Relaxed structures from a DFT study of the fcc Rh(111) / C11b WSi2(110) junction

They can include metastable forms and reference structures, such as a clean host or a free molecule. Learned potentials proposed many of the starting structures, and made any amorphous part.

The stack (15 Rh, 10 Si and 5 W atoms), relaxed in r2SCAN under constraints:
30
Lattice="4.5983 0 0 -2.2992 3.9665 0 0 0 34" pbc="T T F"
Rh 3.055 0 6.5
Rh 0.756 1.322 6.5
Rh 3.055 2.644 6.5
Rh 1.525 0 8.712
Rh 3.824 1.322 8.712
Rh 1.525 2.644 8.712
Rh 2.298 1.321 10.896
Rh -0.003 2.643 10.896
Rh 2.296 3.965 10.897
Rh 0.761 1.319 13.093
Rh -1.533 2.645 13.107
Rh 0.765 3.961 13.107
Rh 1.522 0.02 15.388
Rh 3.831 1.322 15.353
Rh 1.523 2.624 15.386
Si 3.002 0.003 17.4
Si 3.002 2.647 17.4
W 0.654 1.326 17.6
Si 0.692 0.003 19.752
W 2.994 1.326 19.772
Si 0.692 2.648 19.752
Si 2.987 0.017 22.007
W 0.687 1.326 22.023
Si 2.987 2.634 22.007
Si 0.687 0.02 24.271
W 2.986 1.326 24.271
Si 0.687 2.632 24.271
Si 2.986 0.02 26.531
W 0.687 1.326 26.531
Si 2.986 2.632 26.531

The stack (15 Rh, 10 Si and 5 W atoms), relaxed in r2SCAN under constraints:
30
Lattice="4.5983 0 0 -2.2992 3.9665 0 0 0 34" pbc="T T F"
Rh 3.055 0 6.5
Rh 0.756 1.322 6.5
Rh 3.055 2.644 6.5
Rh 1.525 0 8.712
Rh 3.824 1.322 8.712
Rh 1.525 2.644 8.712
Rh -0.001 0.005 10.883
Rh 2.298 1.321 10.903
Rh -0.004 2.646 10.907
Rh 0.769 1.332 13.127
Rh 3.043 2.649 13.096
Rh 0.771 3.952 13.099
Rh 3.795 1.284 15.297
Rh -0.774 3.904 15.297
Rh 1.506 2.595 15.639
Si 2.716 1.893 17.511
Si 0.278 3.243 17.513
W 0.35 0.584 17.582
W 2.645 0.586 19.791
Si 0.35 1.899 19.78
Si 2.641 3.24 19.779
W 0.346 0.587 22.047
Si 2.646 1.894 22.045
Si 0.345 3.246 22.045
W 2.646 0.587 24.301
Si 0.346 1.893 24.301
Si 2.646 3.248 24.301
W 0.346 0.587 26.561
Si 2.646 1.893 26.561
Si 0.346 3.248 26.561

The stack (15 Rh, 10 Si and 5 W atoms), relaxed in r2SCAN under constraints:
30
Lattice="4.5983 0 0 -2.2992 3.9665 0 0 0 34" pbc="T T F"
Rh 3.055 0 6.5
Rh 0.756 1.322 6.5
Rh 3.055 2.644 6.5
Rh 1.525 0 8.712
Rh 3.824 1.322 8.712
Rh 1.525 2.644 8.712
Rh 2.299 1.322 10.888
Rh -0.004 2.643 10.89
Rh 2.295 3.965 10.89
Rh 0.768 1.321 13.092
Rh -1.53 2.65 13.107
Rh 0.768 3.959 13.108
Rh 0.007 0.016 15.408
Rh 2.305 1.32 15.361
Rh 0.009 2.621 15.418
Si -1.454 2.631 17.411
Si 0.847 3.953 17.41
W 0.904 1.306 17.606
W 3.157 1.307 19.777
Si 0.861 2.63 19.759
Si -1.439 3.951 19.76
W 0.866 1.307 22.03
Si -1.434 2.616 22.015
Si 0.865 3.965 22.015
Si 0.866 0.002 24.278
W 3.165 1.308 24.278
Si 0.866 2.613 24.278
Si 3.165 0.002 26.538
W 0.866 1.308 26.538
Si -1.433 2.613 26.538

The stack (15 Rh, 10 Si and 5 W atoms), relaxed in r2SCAN under constraints:
30
Lattice="4.5983 0 0 -2.2992 3.9665 0 0 0 34" pbc="T T F"
Rh 3.055 0 6.5
Rh 0.756 1.322 6.5
Rh 3.055 2.644 6.5
Rh 1.525 0 8.712
Rh 3.824 1.322 8.712
Rh 1.525 2.644 8.712
Rh 2.296 1.321 10.897
Rh -0.004 2.642 10.896
Rh 2.297 3.965 10.898
Rh 0.766 1.317 13.104
Rh 3.058 2.641 13.105
Rh 0.766 3.964 13.096
Rh 3.821 1.32 15.351
Rh 1.508 2.663 15.409
Rh -0.756 3.963 15.384
Si 0.765 1.392 17.364
Si -1.543 2.721 17.361
W 3.081 0.132 17.628
Si 1.84 0.747 19.678
W -0.38 2.081 19.672
Si 1.995 3.409 19.677
Si -0.386 0.769 21.9
W 1.917 2.078 21.899
Si -0.381 3.389 21.901
Si 1.916 0.773 24.158
W -0.383 2.079 24.158
Si 1.916 3.385 24.158
Si -0.383 0.773 26.418
W 1.916 2.079 26.418
Si -0.383 3.385 26.418

One of the parted halves (15 Rh atoms), relaxed in r2SCAN with the first 6 atoms held:
15
Lattice="4.5983 0 0 -2.2992 3.9665 0 0 0 34" pbc="T T F"
Rh 3.055 0 6.5
Rh 0.756 1.322 6.5
Rh 3.055 2.644 6.5
Rh 1.525 0 8.712
Rh 3.824 1.322 8.712
Rh 1.525 2.644 8.712
Rh 4.594 0 10.913
Rh 2.295 1.322 10.913
Rh -0.004 2.645 10.913
Rh 3.066 0 13.12
Rh 0.766 1.322 13.12
Rh -1.533 2.644 13.12
Rh -0.765 1.321 15.293
Rh 1.535 2.644 15.293
Rh -0.764 3.965 15.293

One of the parted halves (10 Si and 5 W atoms), relaxed in r2SCAN with the first 6 atoms held:
15
Lattice="4.5983 0 0 -2.2992 3.9665 0 0 0 34" pbc="T T F"
W 2.646 0.587 24.301
Si 0.346 1.893 24.301
Si 2.646 3.248 24.301
W 0.346 0.587 26.561
Si 2.646 1.893 26.561
Si 0.346 3.248 26.561
Si 2.643 1.853 17.496
Si 0.346 3.286 17.495
W 0.345 0.587 17.648
W 2.644 0.587 19.818
Si 0.345 1.896 19.763
Si 2.645 3.245 19.763
Si 2.645 1.902 22.041
Si 0.346 3.238 22.041
W 0.346 0.587 22.056
